Relaxed structures from a DFT study of interstitial H in amorphous In-Ga-Zn oxide (In:Ga:Zn = 10:1:1)

They can include metastable forms and reference structures, such as a clean host or a free molecule. Learned potentials proposed many of the starting structures, and made any amorphous part.

A periodic cell (Ga6HIn60O105Zn6, charge -1), relaxed in r2SCAN:
178
Lattice="13.3499 0 0 0 13.3499 0 0 0 13.3499" pbc="T T T"
O 3.622 3.499 0.149
O 7.344 3.64 0.118
O 11.174 8.191 0.278
In 10.403 12.827 0.282
O 9.335 5.935 0.441
O 11.671 11.056 0.434
Zn 0.585 0.489 0.636
In 7.623 1.482 0.597
O 0.418 4.035 0.686
O 6.267 9.78 0.694
In 4.031 1.472 0.949
In 12.187 2.678 1.031
In 2.263 5.024 0.973
O 0.805 9.144 1.013
O 4 12.591 1.074
O 1.413 12.186 1.256
O 5.665 5.409 1.444
In 12.824 7.432 1.403
Zn 13.336 10.927 1.541
O 8.733 10.467 1.638
O 4.236 7.944 1.709
In 10.478 9.519 1.713
In 5.698 11.625 1.727
O 7.205 13.118 1.83
Ga 9.664 6.188 2.199
O 1.278 6.668 2.224
In 2.392 8.607 2.235
O 13.233 1.328 2.321
O 5.443 2.386 2.256
O 10.239 13.1 2.308
In 6.94 4.131 2.355
In 7.328 8.978 2.456
O 8.004 2.292 2.618
O 11.036 3.376 2.564
O 11.487 6.2 2.639
O 2.883 1.5 2.742
O 9.171 7.905 2.681
O 3.22 4.913 2.904
O 12.04 8.97 3.006
In 2.823 12.506 3.01
In 4.806 6.421 3.073
In 8.637 11.987 3.097
O 8.658 5.098 3.342
O 2.94 10.351 3.329
O 12.881 11.783 3.344
O 6.726 10.721 3.436
In 11.868 0.251 3.522
In 6.454 0.98 3.542
O 6.515 7.446 3.611
O 4.934 12.732 3.579
In 4.083 3.129 3.72
O 0.708 3.912 3.749
In 9.566 2.79 3.88
In 12.154 4.588 3.899
In 1.26 1.928 3.994
O 5.656 4.601 4.144
In 1.724 5.802 4.166
O 3.063 7.666 4.166
Zn 11.638 7.442 4.273
O 9.865 10.809 4.418
In 11.895 10.507 4.577
O 7.7 13.024 4.747
O 10.419 1.063 4.806
In 8.117 6.771 4.809
Ga 3.333 9.353 4.866
O 2.186 13.255 4.92
O 13.079 6.22 4.999
O 5.399 1.941 5.096
O 13.062 1.154 5.173
In 5.933 11.72 5.182
O 2.814 2.594 5.406
O 10.927 3.783 5.41
O 8.193 2.784 5.5
O 10.143 6.744 5.496
O 7.915 8.686 5.657
O 12.03 8.753 5.803
O 4.773 9.999 5.816
In 6.343 3.647 5.907
Zn 3.902 0.945 6.009
O 2.217 5.407 6.13
O 2.194 9.979 6.175
In 9.061 0.491 6.257
In 8.998 10.405 6.271
In 0.705 12.945 6.345
O 7.451 5.462 6.427
O 12.775 11.299 6.392
O 4.715 12.663 6.619
In 11.903 2.2 6.651
In 9.288 4.087 6.741
In 0.388 9.371 6.848
Ga 10.795 7.753 6.876
In 6.289 8.907 6.891
In 0.325 5.737 7.006
O 7.044 10.948 6.973
O 4.735 7.528 7.108
O 9.984 12.065 7.14
In 2.984 3.749 7.152
In 3.549 11.103 7.425
O 9.978 2.139 7.54
O 13.167 3.728 7.469
O 5.033 4.166 7.485
O 7.627 0.465 7.681
O 1.117 7.593 7.741
O 9.96 9.139 7.713
O 12.725 0.545 7.763
O 3.846 1.818 8.015
In 5.881 6.01 7.998
O 11.936 6.816 7.998
O 1.888 12.315 8.076
In 11.589 11.588 8.389
O 9.52 5.072 8.476
In 3.062 7.772 8.516
In 6.595 12.326 8.602
O 7.337 3.199 8.651
O 7.178 8.255 8.7
O 13.041 9.842 8.728
O 2.179 4.717 8.812
O 2.937 9.808 9.112
In 8.582 1.557 9.208
O 4.635 11.916 9.191
In 3.094 0.234 9.281
In 5.377 2.655 9.318
In 0.512 3.592 9.477
In 8.891 9.362 9.506
Ga 13.175 0.736 9.563
In 10.9 5.922 9.675
O 4.441 6.731 9.664
In 13.172 7.871 9.698
O 1.501 1.547 9.834
Ga 8.285 4.488 9.753
O 6.845 5.567 9.778
In 1.089 10.94 9.94
O 7.747 11.128 9.979
O 12.858 12.347 10.005
O 6.668 0.792 10.075
O 10.54 10.71 10.054
O 10.072 0.44 10.155
O 12.334 2.266 10.154
O 12.764 5.335 10.218
O 1.749 7.341 10.367
In 6.455 7.46 10.567
O 11.161 7.846 10.595
In 3.009 5.548 10.709
Zn 9.318 12.153 10.695
O 4.18 1.183 10.771
O 9.037 3.078 10.789
O 4.497 3.895 10.917
In 4.151 10.601 10.881
O 9.36 5.67 11.117
O 2.505 11.981 11.098
O 5.66 9.25 11.325
O 0.193 9.505 11.328
O 1.509 4.064 11.366
O 8.233 8.532 11.378
Ga 5.655 0.287 11.527
In 10.839 1.844 11.518
In 2.798 2.487 11.693
In 11.573 9.88 11.87
O 5.553 11.886 12.003
In 13.078 4.879 12.249
In 7.25 10.542 12.17
In 9.737 7.413 12.301
O 5.905 6.602 12.367
In 1.596 8.159 12.376
H 9.86 9.768 12.364
O 3.213 9.456 12.524
O 8.734 12.072 12.536
O 11.3 3.697 12.671
In 9.201 4.168 12.677
O 2.967 6.34 12.779
O 0.058 6.796 12.85
In 5.406 4.625 12.865
O 5.775 1.301 13.031
Zn 2.633 12.284 13.02
O 12.14 0.851 13.126
O 2.263 1.007 13.072
In 4.838 8.22 13.131
O 9.537 1.49 13.21

A periodic cell (Ga6HIn60O105Zn6, charge -1), relaxed in HSE06:
178
Lattice="13.3499 0 0 0 13.3499 0 0 0 13.3499" pbc="T T T"
O 3.629 3.49 0.145
O 7.357 3.654 0.112
O 11.194 8.17 0.295
In 10.39 12.808 0.298
O 9.34 5.966 0.422
O 11.671 11.046 0.415
In 7.618 1.509 0.613
Zn 0.586 0.496 0.654
O 0.418 4.013 0.677
O 6.278 9.807 0.705
In 4.038 1.472 0.958
In 12.182 2.677 1.046
In 2.255 5.008 0.969
O 0.814 9.124 1.028
O 4.011 12.587 1.089
O 1.413 12.186 1.268
O 5.67 5.401 1.433
In 12.832 7.42 1.409
Zn 13.336 10.918 1.549
O 4.208 7.924 1.677
In 10.485 9.508 1.694
O 8.761 10.481 1.694
In 5.718 11.65 1.746
O 7.217 13.135 1.848
Ga 9.661 6.209 2.184
O 1.272 6.657 2.238
In 2.389 8.591 2.249
O 13.231 1.333 2.331
O 5.451 2.384 2.257
O 10.246 13.091 2.314
In 6.946 4.144 2.351
In 7.346 9.006 2.469
O 8.002 2.315 2.626
O 11.04 3.352 2.588
O 11.483 6.191 2.638
O 2.89 1.522 2.743
O 9.172 7.922 2.659
O 3.217 4.913 2.893
In 4.813 6.428 3.043
O 12.02 8.979 3.017
In 2.83 12.498 3.01
In 8.651 12.005 3.126
O 8.642 5.135 3.32
O 2.936 10.341 3.329
O 12.834 11.776 3.347
O 6.725 10.737 3.441
In 11.867 0.259 3.523
In 6.458 0.989 3.547
O 6.521 7.455 3.581
O 4.939 12.741 3.583
In 4.084 3.132 3.705
O 0.7 3.9 3.769
In 9.566 2.77 3.893
In 12.151 4.583 3.9
In 1.263 1.917 3.999
O 5.645 4.617 4.115
In 1.723 5.783 4.16
O 3.076 7.665 4.159
Zn 11.636 7.442 4.271
O 9.857 10.837 4.471
In 11.876 10.506 4.588
O 10.386 1.036 4.794
In 8.108 6.784 4.806
O 7.695 13.038 4.76
Ga 3.34 9.352 4.864
O 2.117 13.257 4.868
O 13.076 6.21 4.995
O 5.419 1.978 5.08
O 13.036 1.175 5.162
In 5.932 11.727 5.181
O 2.832 2.593 5.411
O 10.922 3.783 5.408
O 8.189 2.838 5.492
O 10.133 6.786 5.491
O 7.891 8.686 5.668
O 12.047 8.761 5.814
O 4.773 10.009 5.817
In 6.345 3.696 5.869
Zn 3.953 0.991 6.033
O 2.198 5.393 6.122
O 2.205 9.97 6.177
In 9.092 0.451 6.283
In 8.979 10.392 6.288
In 0.688 12.96 6.336
O 7.443 5.489 6.421
O 12.785 11.297 6.399
O 4.69 12.666 6.586
In 11.913 2.229 6.657
In 9.291 4.077 6.744
In 0.407 9.366 6.839
Ga 10.806 7.762 6.879
In 6.275 8.922 6.897
In 0.32 5.741 6.995
O 7.036 10.961 6.969
In 3.001 3.762 7.144
O 4.732 7.547 7.136
O 9.996 12.03 7.168
In 3.541 11.118 7.414
O 9.979 2.127 7.523
O 13.133 3.764 7.493
O 5.041 4.18 7.452
O 7.666 0.445 7.706
O 12.783 0.619 7.739
O 1.129 7.588 7.731
O 9.947 9.131 7.723
O 3.874 1.833 8.031
In 5.859 6.013 7.991
O 11.942 6.82 8.001
O 1.904 12.337 8.055
In 11.589 11.495 8.387
O 9.541 5.051 8.473
In 3.057 7.784 8.533
In 6.6 12.329 8.61
O 7.327 3.206 8.688
O 7.146 8.317 8.714
O 13.067 9.825 8.719
O 2.184 4.662 8.817
O 2.937 9.817 9.107
In 8.577 1.574 9.22
O 4.635 11.921 9.168
In 3.095 0.249 9.266
In 5.381 2.654 9.335
Ga 13.175 0.725 9.546
In 0.503 3.566 9.48
In 8.861 9.378 9.504
Ga 8.289 4.507 9.747
O 6.874 5.62 9.737
In 10.915 5.908 9.67
O 4.418 6.714 9.658
In 13.175 7.876 9.688
O 1.499 1.529 9.832
In 1.096 10.934 9.946
O 12.86 12.325 9.936
O 7.75 11.147 9.972
O 6.642 0.813 10.068
O 10.542 10.678 10.066
O 10.035 0.465 10.187
O 12.341 2.231 10.189
O 12.739 5.267 10.238
O 1.728 7.318 10.357
In 6.444 7.475 10.563
O 11.212 7.809 10.602
In 2.998 5.521 10.697
Zn 9.335 12.148 10.694
O 4.158 1.179 10.78
O 9.04 3.106 10.798
O 4.514 3.894 10.921
In 4.151 10.607 10.867
O 9.37 5.694 11.102
O 2.503 11.959 11.105
O 5.667 9.27 11.326
O 0.2 9.5 11.324
O 1.506 4.036 11.36
O 8.232 8.527 11.359
Ga 5.644 0.3 11.525
In 10.829 1.845 11.544
In 2.796 2.48 11.706
In 11.589 9.864 11.876
O 5.551 11.893 11.97
In 7.238 10.553 12.157
In 13.079 4.859 12.254
O 5.861 6.619 12.349
In 9.758 7.436 12.284
In 1.598 8.12 12.368
H 9.883 9.672 12.364
O 3.213 9.407 12.477
O 8.783 11.969 12.534
O 11.277 3.69 12.7
In 9.195 4.212 12.659
O 2.929 6.284 12.759
In 5.39 4.643 12.865
O 0.069 6.767 12.869
O 5.783 1.281 13.045
Zn 2.634 12.299 13.03
O 2.273 1.007 13.086
In 4.857 8.258 13.133
O 12.123 0.859 13.154
O 9.501 1.409 13.188

A periodic cell (Ga6HIn60O105Zn6, charge -1), relaxed in r2SCAN:
178
Lattice="13.3499 0 0 0 13.3499 0 0 0 13.3499" pbc="T T T"
O 7.345 3.623 0.108
O 11.011 8.586 0.071
O 3.607 3.514 0.15
O 11.848 11.178 0.197
In 10.468 12.893 0.255
O 9.422 5.907 0.472
Zn 0.628 0.587 0.558
In 7.574 1.463 0.601
O 0.34 4.025 0.711
O 6.163 9.71 0.728
In 4.023 1.466 0.922
In 2.182 5.006 0.984
O 0.762 9.184 0.982
In 12.072 2.668 1.126
O 4 12.591 1.055
O 1.427 12.26 1.198
In 12.692 7.582 1.376
O 5.719 5.425 1.477
Zn 0.055 10.985 1.532
In 10.539 10.02 1.577
O 4.145 7.857 1.688
O 8.569 10.219 1.701
In 5.648 11.563 1.742
O 7.213 13.04 1.817
H 10.787 1.317 2.058
O 5.442 2.366 2.232
O 1.164 6.699 2.187
In 2.332 8.587 2.224
O 10.39 12.213 2.232
O 13.324 1.352 2.275
Ga 9.625 6.07 2.269
In 6.918 4.078 2.393
O 10.903 3.735 2.478
In 7.237 8.851 2.53
O 7.99 2.225 2.589
O 11.452 6.356 2.629
O 2.867 1.528 2.71
O 3.163 4.922 2.891
O 11.891 9.095 2.902
O 8.98 7.661 2.955
In 2.79 12.535 2.977
In 4.756 6.388 3.087
In 8.517 11.836 3.147
In 11.799 0.239 3.339
O 2.919 10.362 3.276
O 12.947 11.805 3.344
O 8.603 4.973 3.402
In 6.428 0.939 3.531
O 6.63 10.654 3.479
O 4.896 12.722 3.558
In 4.043 3.114 3.687
In 9.605 2.741 3.792
O 0.648 3.943 3.771
O 6.321 7.487 3.813
In 12.119 4.695 3.891
In 1.195 1.935 3.975
O 5.598 4.564 4.143
In 1.658 5.847 4.136
Zn 11.479 7.544 4.227
O 2.957 7.696 4.162
In 11.811 10.6 4.545
O 9.774 10.802 4.545
O 10.219 0.874 4.59
In 8.091 6.776 4.8
Ga 3.271 9.384 4.84
O 7.612 12.971 4.761
O 2.119 13.312 4.868
O 13.019 6.308 4.982
O 12.93 1.141 5.107
O 5.368 1.928 5.073
In 5.854 11.717 5.206
O 2.762 2.627 5.362
O 10.958 3.697 5.355
O 8.205 2.763 5.469
O 10.121 6.63 5.578
O 11.928 8.79 5.748
O 7.946 8.642 5.776
O 4.715 9.974 5.831
In 6.34 3.616 5.88
Zn 3.831 0.97 5.968
O 2.166 5.46 6.109
O 2.114 10.041 6.122
In 9.002 0.514 6.231
In 0.663 12.945 6.293
O 7.442 5.421 6.422
In 8.963 10.408 6.393
O 12.699 11.333 6.381
In 9.328 4.129 6.639
O 4.572 12.667 6.562
In 11.941 2.223 6.682
In 0.313 9.404 6.793
Ga 10.754 7.754 6.87
In 6.259 8.886 6.902
In 0.27 5.79 6.966
O 6.977 10.918 7.006
In 2.93 3.796 7.092
O 4.713 7.516 7.124
O 9.92 12.085 7.278
O 5.009 4.216 7.448
In 3.524 11.078 7.415
O 9.975 2.114 7.491
O 13.138 3.8 7.487
O 7.57 0.438 7.688
O 1.072 7.639 7.71
O 12.881 0.653 7.756
O 9.989 9.139 7.782
O 3.771 1.879 7.945
In 5.933 6.043 7.983
O 11.9 6.828 8.009
O 1.886 12.315 8.08
O 9.48 4.976 8.471
In 3.027 7.738 8.507
In 11.532 11.579 8.483
O 7.193 8.113 8.722
O 12.996 9.867 8.694
In 6.714 12.217 8.707
O 7.238 3.056 8.774
O 2.191 4.707 8.817
O 2.937 9.785 9.092
In 3.183 0.229 9.218
In 8.607 1.471 9.214
In 5.217 2.869 9.234
O 4.687 11.886 9.168
In 0.498 3.643 9.489
Ga 13.284 0.737 9.566
In 8.973 9.213 9.602
Ga 8.24 4.393 9.743
In 10.841 5.894 9.653
O 4.411 6.724 9.679
In 13.118 7.89 9.657
O 6.789 5.47 9.801
O 1.611 1.531 9.898
In 1.129 10.947 9.872
O 7.795 10.925 10.011
O 12.889 12.352 9.984
O 10.151 0.354 10.132
O 12.394 2.25 10.13
O 10.543 10.665 10.206
O 12.694 5.34 10.257
O 1.683 7.308 10.339
O 7.181 0.271 10.365
O 11.026 7.872 10.541
O 4.437 1.223 10.591
In 6.427 7.398 10.59
In 2.955 5.568 10.732
Zn 9.189 12.181 10.748
O 9.081 3.033 10.768
O 4.408 3.924 10.929
In 4.171 10.575 10.868
O 9.307 5.645 11.111
O 2.55 11.985 11.059
O 0.227 9.479 11.24
O 5.655 9.193 11.33
O 1.468 4.062 11.389
Ga 5.764 0.218 11.508
In 10.875 1.817 11.473
O 8.276 8.539 11.521
In 2.838 2.48 11.609
In 11.643 9.963 11.825
O 5.567 11.822 12.043
In 7.251 10.438 12.236
In 13.022 4.878 12.29
In 9.752 7.336 12.328
O 5.816 6.567 12.373
In 1.526 8.133 12.358
O 3.167 9.427 12.479
O 9.042 11.603 12.591
O 11.25 3.64 12.675
In 9.191 4.15 12.662
O 2.81 6.35 12.79
O 13.172 6.869 12.826
In 5.39 4.604 12.919
O 2.331 1.008 12.978
O 5.757 1.281 12.993
Zn 2.662 12.278 12.98
O 12.154 0.894 13.077
O 9.427 1.306 13.074
In 4.78 8.218 13.136

A periodic cell (Ga6HIn60O105Zn6, charge -1), relaxed in HSE06:
178
Lattice="13.3499 0 0 0 13.3499 0 0 0 13.3499" pbc="T T T"
O 3.613 3.508 0.141
O 7.347 3.628 0.097
O 10.997 8.584 0.069
O 11.834 11.169 0.192
In 10.457 12.895 0.266
O 9.42 5.922 0.459
Zn 0.632 0.592 0.574
In 7.576 1.472 0.611
O 0.341 4.021 0.706
O 6.173 9.732 0.734
In 4.029 1.468 0.926
In 2.177 4.992 0.981
O 0.767 9.172 1
In 12.07 2.668 1.131
O 4.011 12.588 1.072
O 1.432 12.261 1.215
In 12.699 7.577 1.39
O 5.717 5.411 1.462
Zn 0.056 10.986 1.536
In 10.541 10.024 1.572
O 4.122 7.841 1.659
O 8.584 10.218 1.742
In 5.666 11.582 1.755
O 7.22 13.05 1.836
H 10.788 1.3 2.051
O 5.444 2.359 2.236
O 1.162 6.698 2.204
In 2.33 8.574 2.237
O 10.379 12.212 2.228
O 13.324 1.364 2.276
Ga 9.614 6.09 2.257
In 6.916 4.08 2.382
O 10.921 3.706 2.509
In 7.243 8.866 2.544
O 7.982 2.238 2.597
O 11.444 6.35 2.621
O 2.872 1.537 2.71
O 3.16 4.92 2.88
O 11.873 9.097 2.903
O 8.967 7.663 2.96
In 2.804 12.529 2.981
In 4.757 6.388 3.054
In 8.525 11.84 3.158
In 11.79 0.252 3.335
O 2.915 10.351 3.283
O 12.905 11.808 3.344
O 8.594 4.983 3.374
In 6.434 0.94 3.536
O 6.629 10.663 3.481
O 4.904 12.725 3.566
In 4.044 3.112 3.676
In 9.595 2.748 3.803
O 0.638 3.94 3.793
O 6.327 7.474 3.778
In 12.115 4.699 3.894
In 1.196 1.935 3.968
O 5.587 4.567 4.117
In 1.659 5.833 4.133
Zn 11.465 7.551 4.224
O 2.973 7.689 4.156
O 10.204 0.881 4.585
In 11.808 10.603 4.558
O 9.778 10.816 4.569
In 8.092 6.789 4.8
Ga 3.29 9.376 4.839
O 7.615 12.97 4.766
O 2.094 13.311 4.844
O 13.019 6.305 4.975
O 12.916 1.154 5.084
O 5.381 1.946 5.059
In 5.862 11.717 5.206
O 2.774 2.626 5.357
O 10.941 3.723 5.363
O 8.197 2.789 5.472
O 10.121 6.708 5.564
In 6.338 3.645 5.844
O 7.919 8.645 5.785
O 11.962 8.807 5.758
O 4.728 9.976 5.835
Zn 3.857 0.982 5.968
O 2.151 5.439 6.102
O 2.143 10.017 6.133
In 9.04 0.483 6.244
In 0.661 12.965 6.285
O 7.435 5.432 6.414
In 8.948 10.4 6.391
O 12.73 11.335 6.385
O 4.569 12.659 6.541
In 11.96 2.259 6.661
In 9.32 4.08 6.671
In 0.346 9.399 6.786
Ga 10.778 7.782 6.876
In 6.256 8.9 6.925
In 0.267 5.8 6.95
O 6.981 10.927 7.015
In 2.938 3.791 7.084
O 4.726 7.529 7.159
O 9.954 12.048 7.272
O 5.016 4.204 7.431
In 3.526 11.087 7.41
O 9.997 2.094 7.478
O 13.091 3.853 7.506
O 7.627 0.417 7.702
O 13.017 0.787 7.715
O 1.089 7.629 7.7
O 9.987 9.154 7.793
O 3.785 1.875 7.952
In 5.914 6.027 7.964
O 11.904 6.84 8.018
O 1.903 12.314 8.076
O 9.487 4.961 8.473
In 3.023 7.75 8.524
In 11.524 11.454 8.469
O 7.18 8.175 8.746
O 13.016 9.836 8.684
In 6.71 12.231 8.712
O 7.223 3.056 8.823
O 2.195 4.638 8.822
O 2.941 9.789 9.089
In 3.181 0.235 9.214
In 8.593 1.475 9.241
In 5.204 2.861 9.241
O 4.684 11.889 9.156
Ga 13.292 0.733 9.536
In 0.474 3.631 9.489
In 10.846 5.885 9.649
In 8.934 9.232 9.599
O 4.383 6.707 9.676
In 13.115 7.887 9.655
Ga 8.24 4.406 9.751
O 6.814 5.52 9.759
O 1.618 1.5 9.925
In 1.132 10.947 9.867
O 12.883 12.337 9.879
O 7.808 10.958 10.011
O 12.401 2.222 10.145
O 10.119 0.38 10.174
O 10.553 10.626 10.229
O 7.127 0.299 10.337
O 12.668 5.294 10.277
O 1.658 7.284 10.329
O 4.413 1.225 10.602
In 6.393 7.408 10.576
O 11.065 7.838 10.556
In 2.935 5.542 10.72
O 9.087 3.049 10.776
Zn 9.225 12.168 10.762
O 4.409 3.922 10.926
In 4.165 10.576 10.861
O 9.312 5.649 11.105
O 2.539 11.954 11.071
O 0.233 9.476 11.234
O 5.663 9.21 11.327
O 1.455 4.04 11.38
Ga 5.747 0.225 11.511
In 10.878 1.825 11.492
O 8.281 8.547 11.511
In 2.825 2.473 11.609
In 11.659 9.928 11.843
O 5.557 11.822 12.019
In 7.243 10.456 12.223
In 13.026 4.877 12.297
In 9.749 7.341 12.311
O 5.778 6.579 12.356
In 1.526 8.104 12.35
O 3.17 9.378 12.443
O 9.019 11.612 12.603
O 11.243 3.64 12.694
In 9.19 4.164 12.658
O 2.759 6.302 12.771
O 13.173 6.863 12.848
In 5.376 4.614 12.913
O 2.343 1.011 12.991
O 5.766 1.257 13.012
Zn 2.665 12.291 12.992
O 12.14 0.891 13.088
O 9.418 1.296 13.088
In 4.801 8.251 13.14

A periodic cell (Ga6HIn60O105Zn6, charge -1), relaxed in r2SCAN:
178
Lattice="13.3499 0 0 0 13.3499 0 0 0 13.3499" pbc="T T T"
O 3.648 3.543 0.139
O 7.335 3.585 0.087
O 10.961 8.321 0.119
O 11.631 11.043 0.16
In 10.417 12.798 0.19
O 8.283 8.852 0.55
Zn 0.634 0.475 0.557
In 7.629 1.466 0.613
O 9.277 5.717 0.649
O 0.417 4.073 0.701
O 5.876 9.816 0.757
In 4.04 1.497 0.918
O 0.741 9.102 0.939
In 12.269 2.66 1.048
In 2.25 5.071 0.951
Zn 13.338 10.892 1.128
O 1.418 12.141 1.121
O 3.973 12.637 1.058
In 12.663 7.477 1.37
O 5.755 5.455 1.466
O 4.085 7.797 1.65
In 10.063 9.604 1.622
In 5.712 11.685 1.659
O 7.288 13.095 1.827
O 5.487 2.376 2.235
O 1.159 6.666 2.21
In 2.295 8.57 2.237
O 10.301 13.079 2.244
O 0.004 1.278 2.285
In 7.068 8.793 2.281
In 6.945 4.1 2.366
Ga 9.616 6.103 2.374
H 11.607 11.936 2.416
O 8.038 2.284 2.646
O 2.943 1.523 2.717
O 11.455 6.047 2.661
O 11.182 2.946 2.788
O 3.188 4.888 2.872
O 11.859 8.82 2.907
O 12.464 11.808 2.887
In 2.836 12.454 2.948
O 9.04 7.753 2.971
In 4.735 6.377 3.084
In 8.728 11.924 3.111
O 6.95 10.674 3.254
O 2.832 10.296 3.352
In 11.766 0.613 3.51
In 6.477 0.946 3.522
O 8.646 4.968 3.49
O 4.982 12.656 3.51
In 4.094 3.104 3.699
O 6.312 7.529 3.717
O 0.759 3.85 3.757
In 12.196 4.456 3.936
In 1.301 1.851 4.001
In 9.478 2.85 4.032
O 5.62 4.597 4.131
In 1.679 5.789 4.134
O 3.013 7.617 4.142
Zn 11.628 7.35 4.269
In 11.828 10.398 4.342
O 9.918 11.057 4.645
O 7.7 13.004 4.741
O 1.947 13.209 4.688
O 10.255 1.049 4.842
In 8.045 6.938 4.778
Ga 3.35 9.283 4.864
O 13.03 6.151 5.006
O 5.504 1.983 5.082
In 5.993 11.684 5.12
O 12.978 1.224 5.217
O 2.87 2.537 5.41
O 10.963 3.775 5.489
O 8.271 3.018 5.745
O 10.042 6.571 5.672
O 7.957 8.781 5.694
O 4.846 9.995 5.662
O 11.92 8.707 5.751
O 13.078 11.203 5.768
In 6.364 3.743 5.909
Zn 4.087 1.058 6.119
O 2.172 5.422 6.105
O 2.328 9.753 6.322
In 0.658 12.947 6.312
In 9.003 0.456 6.363
O 7.36 5.643 6.404
In 9.059 10.439 6.406
O 4.61 12.635 6.434
In 9.367 4.645 6.581
In 0.33 9.465 6.739
In 11.841 2.189 6.787
Ga 10.797 7.726 6.908
In 6.273 8.942 6.862
In 0.29 5.734 7.021
O 4.645 7.612 7.039
O 7.043 10.97 6.966
In 2.937 3.779 7.107
In 3.56 11.118 7.383
O 9.909 12.092 7.423
O 13.194 3.69 7.479
O 5.011 4.264 7.463
O 7.482 0.495 7.734
O 9.999 1.899 7.66
O 1.011 7.652 7.673
O 12.738 0.445 7.843
O 9.95 9.078 7.761
O 3.849 1.888 7.986
In 5.863 6.155 7.968
O 11.891 6.742 8.026
O 1.92 12.386 8.024
In 2.991 7.848 8.415
O 9.508 5.033 8.562
O 7.093 8.097 8.617
O 13.024 10.033 8.615
In 6.733 12.206 8.693
O 2.134 4.74 8.78
O 7.244 3.061 8.899
In 11.276 12.081 8.97
O 2.942 9.854 9.123
O 4.705 11.919 9.12
In 3.234 0.229 9.269
In 8.616 1.491 9.253
In 5.239 2.932 9.271
In 0.47 3.655 9.503
In 13.115 8.033 9.534
Ga 0.05 0.746 9.589
O 4.366 6.786 9.609
In 9.004 9.282 9.559
Ga 8.24 4.429 9.778
O 6.763 5.487 9.769
In 10.791 6.028 9.819
O 1.678 1.593 9.854
In 1.102 10.985 9.882
O 7.716 10.889 9.997
O 12.426 2.201 10.147
O 10.147 0.23 10.21
O 12.958 12.451 10.227
O 12.592 5.224 10.284
O 1.634 7.338 10.284
O 11.139 8.009 10.435
O 10.434 10.725 10.393
O 7.276 0.232 10.457
In 6.406 7.414 10.53
O 4.494 1.249 10.626
In 2.925 5.619 10.657
O 9.183 3.046 10.76
In 4.171 10.589 10.848
O 4.386 3.981 10.916
Zn 8.878 12.239 10.935
O 2.576 12.061 11.001
O 0.19 9.527 11.233
O 9.249 5.689 11.255
O 8.226 8.451 11.267
O 5.595 9.152 11.349
O 1.488 4.092 11.377
Ga 5.792 0.194 11.539
In 10.924 1.79 11.49
In 2.862 2.519 11.622
In 11.542 9.694 11.851
O 5.544 11.798 12.027
In 13.036 4.89 12.275
In 1.487 8.167 12.296
In 7.201 10.236 12.336
O 5.896 6.593 12.373
O 3.105 9.473 12.433
O 11.297 3.627 12.742
In 9.22 4.078 12.675
O 2.891 6.411 12.73
In 9.198 7.341 12.699
O 13.257 6.838 12.836
O 8.735 11.686 12.779
In 5.423 4.638 12.894
Zn 2.702 12.298 12.936
O 2.319 1.038 12.982
O 5.79 1.225 13.041
O 12.167 0.863 13.125
O 9.475 1.327 13.058
In 4.641 8.151 13.071
